Relaxed surfaces of Ag2PdO3 (R32)

Miller indices refer to the conventional cell with roughly a = 5.4 Å, c = 37.4 Å. A slab's termination, or an adsorbate's site, needn't be the most stable one. Unless it was free, the lattice is the bulk crystal's, which may come from another functional.

A (11-20) slab (32 Ag, 48 O and 16 Pd atoms), relaxed in r2SCAN with the first 34 atoms held:
96
Lattice="9.4389 0 0 3.1463 12.473 0 0 0 24.5979" pbc="T T F"
O 7.864 2.055 9.994
O 4.721 10.418 9.994
Pd 6.293 3.035 10.857
Pd 9.439 3.04 10.857
Ag 3.146 3.955 10.857
Ag 9.439 8.518 10.857
Pd 3.146 9.433 10.857
Pd 6.293 9.438 10.857
O 7.866 4.162 11.4
O 4.719 8.311 11.4
Ag 4.785 6.236 11.728
Ag 7.801 6.236 11.728
Ag 1.573 6.236 11.84
O 1.256 4.162 11.948
O 5.036 4.162 11.948
O 7.549 8.311 11.948
O 11.329 8.311 11.948
O 6.254 2.055 12.65
O 6.331 10.418 12.65
Ag 0 0 12.667
Ag 3.152 0 12.677
Ag 6.287 0 12.677
O 3.145 2.055 12.719
O 9.479 2.055 12.652
O 3.106 10.418 12.652
O 9.441 10.418 12.719
Pd 1.573 3.035 13.582
Pd 4.719 3.04 13.582
Ag 7.866 3.955 13.582
Ag 4.719 8.518 13.582
Pd 7.866 9.433 13.582
Pd 11.012 9.438 13.582
O 3.147 4.162 14.124
O 9.439 8.311 14.124
O 6.103 2.025 7.32
O 9.622 2.007 7.309
O 6.482 10.448 7.32
O 2.964 10.466 7.309
Ag 0 0 7.449
O 3.142 2.037 7.384
O 9.443 10.436 7.384
Ag 6.212 0.01 7.48
Ag 6.373 12.463 7.48
Ag 7.851 3.127 7.89
Ag 4.734 9.346 7.89
Pd 1.612 3.008 8.186
Pd 4.666 3.044 8.182
Pd 7.919 9.429 8.182
Pd 10.973 9.465 8.186
O 3.13 4.288 8.598
O 9.455 8.185 8.598
O 6.173 4.127 9.103
O 9.534 4.077 9.086
Ag 9.511 6.161 9.125
Ag 3.075 6.312 9.125
O 6.413 8.346 9.103
O 3.051 8.395 9.086
Ag 6.293 6.236 9.208
Ag 1.573 0.014 10.022
O 1.534 2.079 10.017
O 4.784 2.051 10.039
O 7.801 10.422 10.039
O 11.052 10.394 10.017
Ag 11.012 12.459 10.022
Ag 4.719 0 10.108
Ag 6.293 6.236 14.443
Ag 3.073 6.184 14.465
Ag 9.513 6.289 14.465
O 5.959 4.181 14.607
O 9.771 4.218 14.613
O 2.814 8.255 14.613
O 6.626 8.292 14.607
Ag 4.719 0 15.231
Ag 1.542 0.06 15.256
Ag 11.043 12.413 15.256
O 1.52 2.103 15.366
O 4.778 2.061 15.358
O 7.808 10.412 15.358
O 11.065 10.37 15.366
O 7.867 1.945 15.581
O 4.718 10.528 15.581
Pd 6.336 3.098 16.229
Pd 9.384 3.124 16.22
Pd 3.201 9.349 16.22
Pd 6.249 9.375 16.229
Ag 3.145 3.857 16.761
Ag 9.44 8.616 16.761
O 7.859 4.123 16.983
Ag 7.762 6.203 16.981
Ag 4.823 6.27 16.981
O 4.726 8.35 16.983
Ag 1.573 6.236 17.067
O 1.169 4.218 17.25
O 5.115 4.222 17.234
O 7.47 8.251 17.234
O 11.416 8.255 17.25

A (01-12) slab (24 Ag, 36 O and 12 Pd atoms), relaxed in r2SCAN:
72
Lattice="5.4495 0 0 0 12.8637 0 0 0 27.7192" pbc="T T F"
Ag 5.414 2.251 7.075
O 3.279 2.474 7.307
O 4.648 8.957 7.597
Ag 3.618 4.401 8.025
Ag 4.639 10.869 8.109
O 4.646 0.043 8.333
O 3.726 6.432 8.403
Pd 2.836 1.003 8.536
Pd 5.398 7.568 8.635
O 1.122 1.927 8.946
O 1.737 8.428 8.874
Ag 1.017 3.974 9.31
Ag 1.878 10.405 9.314
O 1.104 6.05 9.371
O 1.9 12.426 9.697
Pd 0.139 0.587 10.033
Pd 2.692 7.064 9.991
O 4.019 1.75 10.19
O 4.453 7.997 10.334
Ag 3.709 3.631 10.89
Ag 4.59 10.013 10.869
O 3.257 5.61 11.329
Ag 0.01 5.84 11.275
O 4.744 12.057 11.312
Ag 2.793 0.222 11.538
O 1.856 7.663 11.775
O 0.852 1.216 11.856
Ag 0.949 3.244 12.404
Ag 1.751 9.64 12.372
O 1.682 11.606 13.041
O 1.042 5.244 13.107
Pd 2.698 6.391 13.087
Pd 0.007 12.723 13.113
O 3.703 0.894 13.422
O 4.455 7.372 13.397
Ag 3.713 2.969 13.86
Ag 4.458 9.401 13.86
O 3.703 5.043 14.298
O 4.455 11.43 14.322
O 1.042 0.694 14.612
Pd 0.007 6.078 14.606
Pd 2.698 12.411 14.633
O 1.682 7.196 14.679
Ag 0.949 2.693 15.315
Ag 1.751 9.162 15.347
O 0.852 4.722 15.864
O 1.856 11.138 15.944
Ag 2.793 5.716 16.181
Ag 0.01 0.098 16.444
O 3.257 0.328 16.39
O 4.744 6.745 16.407
Ag 3.709 2.306 16.829
Ag 4.59 8.789 16.851
O 4.453 10.805 17.386
O 4.019 4.188 17.529
Pd 0.139 5.35 17.686
Pd 2.692 11.738 17.729
O 1.9 6.375 18.022
O 1.104 12.752 18.348
Ag 1.017 1.964 18.409
Ag 1.878 8.397 18.405
O 1.122 4.011 18.773
O 1.737 10.373 18.846
Pd 5.398 11.233 19.084
Pd 2.836 4.934 19.183
O 3.726 12.369 19.316
O 4.646 5.895 19.386
Ag 4.639 7.933 19.61
Ag 3.618 1.537 19.694
O 4.648 9.844 20.123
O 3.279 3.463 20.412
Ag 5.414 3.686 20.644

A (11-26) slab (40 Ag, 60 O and 20 Pd atoms), relaxed in r2SCAN with the first 42 atoms held:
120
Lattice="9.4389 0 0 3.1463 13.6115 0 0 0 26.8237" pbc="T T F"
O 4.719 3.035 10.993
Ag 4.714 7.428 11.333
Ag 7.866 7.432 11.324
Ag 11.018 7.428 11.333
O 1.89 2.815 11.495
O 7.549 2.815 11.496
O 6.293 11.754 11.829
O 4.681 9.322 12.13
O 7.906 9.321 12.133
O 11.01 9.294 12.194
O 3.463 11.534 12.332
O 9.122 11.535 12.331
O 9.441 4.438 13.045
O 3.106 4.465 12.985
O 6.331 4.466 12.982
Ag 3.211 13.523 12.96
Ag 6.228 13.523 12.96
Ag 4.719 2.351 13.076
Ag 9.439 13.478 13.063
Pd 1.573 3.194 13.444
Pd 7.866 3.19 13.442
Pd 9.439 9.847 13.377
Pd 3.146 9.852 13.379
O 9.439 1.944 13.49
Ag 6.293 10.69 13.745
Ag 3.146 6.341 13.821
Ag 6.298 6.338 13.83
Ag 9.433 6.338 13.83
O 2.83 1.724 13.993
O 6.609 1.724 13.992
O 11.012 10.663 14.326
O 3.186 8.23 14.63
O 9.401 8.231 14.627
O 6.291 8.204 14.691
O 4.403 10.444 14.828
O 8.182 10.443 14.829
O 4.721 3.347 15.542
O 1.611 3.375 15.479
O 7.826 3.374 15.482
Ag 7.931 12.432 15.457
Ag 10.947 12.432 15.457
Ag 4.719 12.387 15.56
O 1.397 0.17 7.462
O 4.612 0.283 7.518
O 7.735 0.275 7.505
Ag 0.875 2.124 7.99
O 3.194 6.598 7.976
O 6.526 6.578 8.022
O 9.562 6.57 8.015
Ag 3.953 2.178 8.182
Ag 7.18 2.174 8.215
Ag 4.857 5.342 8.247
O 9.633 4.088 8.321
Pd 1.69 5.4 8.407
Pd 8.034 5.366 8.458
Ag 6.172 13.033 8.51
Pd 9.333 13.133 8.563
Pd 12.437 13.128 8.569
O 6.484 4.045 8.881
O 3.234 4.051 8.872
Ag 9.376 8.35 8.989
Ag 3.299 8.352 8.984
Ag 6.372 8.368 8.988
O 9.18 10.207 9.714
O 6.265 10.284 9.717
O 10.901 12.582 9.722
O 3.342 10.208 9.753
O 4.601 12.58 9.779
O 7.788 12.57 9.768
Ag 9.406 3.39 10.436
O 1.696 5.522 10.491
O 7.799 5.511 10.59
Ag 1.612 0.913 10.675
Ag 4.726 0.909 10.686
Ag 7.715 0.857 10.748
O 4.744 5.531 10.666
Ag 10.978 10.843 10.766
Pd 3.193 4.273 10.936
Pd 4.744 10.908 10.891
Pd 7.796 10.903 10.88
Pd 6.286 4.272 10.95
Ag 9.42 1.349 15.608
Pd 4.757 8.822 15.891
Pd 7.869 8.82 15.882
Pd 3.155 2.102 15.963
Pd 6.247 2.089 15.965
Ag 4.735 5.303 16.058
Ag 7.916 5.291 16.115
Ag 1.638 5.369 16.121
O 4.699 0.825 16.187
O 1.887 0.644 16.439
O 7.534 0.65 16.477
Ag 11.053 9.391 16.788
O 4.841 7.179 16.996
O 7.95 7.187 17.007
O 6.321 9.505 16.96
O 1.703 7.273 17.129
O 9.085 9.541 17.214
O 3.57 9.559 17.262
Ag 6.18 11.406 17.786
Ag 3.232 11.513 17.858
Ag 9.362 11.454 17.868
O 2.969 2.316 18.003
O 6.236 2.27 17.98
Pd 1.425 1.008 18.349
Pd 3.27 6.71 18.263
Pd 9.598 6.739 18.268
Ag 6.414 6.787 18.298
Pd 7.808 0.982 18.411
O 9.303 2.32 18.405
Ag 4.601 0.1 18.596
Ag 5.403 4.043 18.672
Ag 2.24 4.146 18.677
O 12.491 13.393 18.699
Ag 8.571 4.187 18.792
O 5.771 13.17 18.834
O 9.725 13.184 18.888
O 4.835 5.977 19.317
O 1.715 6.067 19.379
O 8.035 6.116 19.37

A (10-11) slab (24 Ag, 36 O and 12 Pd atoms), relaxed in r2SCAN with the first 27 atoms held:
72
Lattice="5.4495 0 0 -2.7248 12.5718 0 0 0 28.0465" pbc="T T F"
O -1.634 8.599 11.308
Pd 0 9.757 11.482
Ag 3.708 6.581 11.882
Pd 0 3.405 12.283
O 1.793 2.437 12.444
O 3.816 4.563 12.456
Ag 1.82 0.394 12.668
O -0.863 10.927 12.918
O 0.543 8.836 13.184
Ag 2.725 9.042 13.158
O 1.091 4.681 13.389
Ag 0.871 6.77 13.379
Pd 2.725 3.606 13.843
O 4.52 2.624 13.927
Ag 4.535 0.591 14.224
O 1.795 11.129 14.52
Pd 0 10.146 14.604
Ag 3.595 6.983 15.068
O -1.633 9.072 15.058
Ag 0 4.711 15.289
O 3.267 4.917 15.263
O 1.862 2.826 15.529
Ag 1.82 0.787 15.779
O 1.091 9.19 15.991
O -0.932 11.316 16.004
Pd 2.725 10.348 16.164
Ag 0.983 7.172 16.565
O 1.044 4.03 7.741
Ag 0.963 6.218 7.828
O 4.364 1.923 7.947
Pd 2.689 2.972 7.952
Ag -0.01 9.202 8.174
O 1.722 10.437 8.441
Ag 1.661 12.47 8.379
O 3.973 4.456 8.502
O 3.467 8.44 8.455
Ag 3.71 6.469 8.718
Pd -0.064 3.149 9.147
O 1.485 1.941 9.199
Ag 1.612 0.016 9.725
Pd 2.706 9.566 9.926
O -0.962 10.579 9.893
O 1.022 8.509 10.265
Ag 2.805 4.112 10.509
O 0.613 4.367 10.623
Ag 0.91 6.454 10.555
O 4.533 2.296 10.866
Ag 4.485 0.23 11.204
O 1.772 10.717 11.37
Pd 2.689 4.024 16.97
O 4.457 3.075 17.059
Ag 4.502 1.016 17.21
O 1.04 5.161 17.159
O 1.817 11.525 17.529
Ag -0.037 10.417 17.787
O -1.97 9.469 17.864
Ag 3.617 7.346 18.068
O 3.7 5.248 18.26
O 1.725 3.105 18.487
Pd -0.045 4.149 18.53
Ag 1.616 1.082 18.764
Pd 2.543 10.559 19.339
O 0.983 9.277 19.405
Ag 0.977 7.223 19.533
O -1.503 11.901 19.717
O 4.457 3.16 19.989
O 0.829 5.235 19.96
Ag 4.288 1.108 20.069
Ag 2.688 4.268 20.221
Pd -0.255 10.547 20.55
O 1.397 11.642 20.528
O -1.903 9.563 20.672

A (01-18) slab (64 Ag, 96 O and 32 Pd atoms), relaxed in r2SCAN:
192
Lattice="10.8991 0 0 5.4495 17.719 0 0 0 27.229" pbc="T T F"
O 5.074 0.802 6.914
O 10.524 0.802 6.914
O 6.1 9.677 7.154
O 11.55 9.677 7.154
Ag 6.497 17.177 7.527
Ag 11.947 17.177 7.527
Ag 4.741 8.243 7.741
Ag 10.191 8.243 7.741
O 3.728 2.975 7.886
O 9.177 2.975 7.886
Pd 3.47 1.001 7.997
Pd 8.92 1.001 7.997
Ag 5.857 2.477 7.969
Ag 11.307 2.477 7.969
O 7.421 11.845 8.044
O 12.871 11.845 8.044
O 8.444 16.767 8.101
O 13.894 16.767 8.101
Pd 7.752 9.894 8.161
Pd 13.202 9.894 8.161
Ag 5.366 11.327 8.24
Ag 10.816 11.327 8.24
Ag 9.353 14.921 8.295
Ag 14.802 14.921 8.295
Ag 1.889 6.103 8.366
Ag 7.338 6.103 8.366
O 2.78 7.951 8.369
O 8.23 7.951 8.369
O 6.665 4.203 8.967
O 12.115 4.203 8.967
O 4.51 13.062 9.108
O 9.96 13.062 9.108
O 2.026 1.611 9.281
O 7.475 1.611 9.281
O 3.756 10.496 9.408
O 9.206 10.496 9.408
Pd 2.981 3.382 9.659
Pd 8.43 3.382 9.659
O 3.99 5.099 9.832
O 9.439 5.099 9.832
Pd 8.195 12.267 9.84
Pd 13.645 12.267 9.84
Ag 10.261 17.132 9.807
Ag 15.71 17.132 9.807
O 7.126 13.923 9.878
O 12.576 13.923 9.878
Ag 6.476 8.276 9.999
Ag 11.925 8.276 9.999
O 4.721 2.71 10.452
O 10.171 2.71 10.452
Pd 5.638 4.485 10.73
Pd 11.087 4.485 10.73
O 6.462 11.595 10.668
O 11.912 11.595 10.668
Ag 1.847 0.329 10.892
Ag 7.296 0.329 10.892
Ag 3.849 9.053 10.899
Ag 9.299 9.053 10.899
Pd 5.515 13.375 10.883
Pd 10.965 13.375 10.883
Ag 8.254 15.314 10.977
Ag 13.704 15.314 10.977
O 4.968 15.334 11.142
O 10.417 15.334 11.142
O 6.276 6.435 11.153
O 11.725 6.435 11.153
O 1.979 3.755 11.451
O 7.428 3.755 11.451
O 9.185 12.658 11.588
O 14.635 12.658 11.588
Ag 2.873 5.69 11.746
Ag 8.322 5.69 11.746
Ag 4.612 1.279 11.936
Ag 10.061 1.279 11.936
Ag 6.452 10.116 12.12
Ag 11.902 10.116 12.12
O 3.799 7.534 12.309
O 9.248 7.534 12.309
O 7.212 16.614 12.407
O 12.661 16.614 12.407
O 4.86 4.822 12.572
O 10.31 4.822 12.572
O 6.345 13.828 12.66
O 11.795 13.828 12.66
Ag 2.049 2.377 13.022
Ag 7.499 2.377 13.022
Pd 5.547 6.718 12.998
Pd 10.996 6.718 12.998
Ag 3.687 11.155 13.007
Ag 9.137 11.155 13.007
Pd 5.539 15.646 13.008
Pd 10.988 15.646 13.008
O 9.978 17.417 13.263
O 15.427 17.417 13.263
O 6.479 8.482 13.378
O 11.928 8.482 13.378
O 9.203 15.005 13.731
O 14.653 15.005 13.731
O 7.253 6.07 13.844
O 12.703 6.07 13.844
Ag 4.774 3.391 14.086
Ag 10.224 3.391 14.086
Pd 2.814 7.841 14.1
Pd 8.263 7.841 14.1
Ag 6.412 12.332 14.101
Ag 11.861 12.332 14.101
Pd 8.272 16.769 14.11
Pd 13.721 16.769 14.11
O 3.621 9.659 14.449
O 9.07 9.659 14.449
O 2.135 0.946 14.535
O 7.585 0.946 14.535
O 4.487 6.872 14.701
O 9.937 6.872 14.701
O 6.523 15.953 14.799
O 11.973 15.953 14.799
Ag 9.177 13.371 14.988
Ag 14.627 13.371 14.988
Ag 1.887 4.489 15.171
Ag 7.337 4.489 15.171
Ag 0.148 0.078 15.362
Ag 5.597 0.078 15.362
O 6.46 10.829 15.521
O 11.91 10.829 15.521
O 4.704 2.013 15.656
O 10.153 2.013 15.656
O 7.693 8.153 15.966
O 13.143 8.153 15.966
O 9 17.052 15.954
O 14.45 17.052 15.954
Ag 5.529 8.174 16.129
Ag 10.979 8.174 16.129
Ag 4.572 5.44 16.216
Ag 10.021 5.44 16.216
Pd 8.24 10.112 16.225
Pd 13.69 10.112 16.225
Ag 6.575 14.435 16.21
Ag 12.024 14.435 16.21
Pd 2.913 1.283 16.378
Pd 8.363 1.283 16.378
O 3.737 11.893 16.441
O 9.187 11.893 16.441
O 1.996 3.058 16.656
O 7.446 3.058 16.656
Ag 9.202 15.211 17.108
Ag 14.651 15.211 17.108
O 4.402 9.565 17.23
O 9.851 9.565 17.23
O 1.265 0.669 17.276
O 6.715 0.669 17.276
Ag 2.085 6.354 17.3
Ag 7.534 6.354 17.3
Pd 5.47 11.22 17.269
Pd 10.92 11.22 17.269
Pd 5.706 2.386 17.449
Pd 11.155 2.386 17.449
O 6.481 12.992 17.701
O 11.93 12.992 17.701
O 4.75 4.157 17.827
O 10.2 4.157 17.827
O 7.235 10.426 18.001
O 12.684 10.426 18.001
O 3.94 1.565 18.141
O 9.389 1.565 18.141
O 5.504 15.537 18.741
O 10.953 15.537 18.741
Ag 10.061 17.384 18.743
Ag 15.51 17.384 18.743
Ag 6.627 8.566 18.812
Ag 12.077 8.566 18.812
Ag 8.091 12.161 18.868
Ag 13.54 12.161 18.868
Pd 5.027 13.594 18.948
Pd 10.476 13.594 18.948
O 5.719 6.72 19.006
O 11.169 6.72 19.006
Ag 3.132 3.291 19.138
Ag 8.582 3.291 19.138
Pd 6.195 4.766 19.11
Pd 11.644 4.766 19.11
O 4.696 11.643 19.064
O 10.145 11.643 19.064
O 1.003 2.793 19.222
O 6.452 2.793 19.222
Ag 7.466 15.247 19.366
Ag 12.915 15.247 19.366
Ag 3.772 6.31 19.581
Ag 9.222 6.31 19.581
O 8.824 13.811 19.953
O 14.273 13.811 19.953
O 2.349 4.966 20.193
O 7.799 4.966 20.193
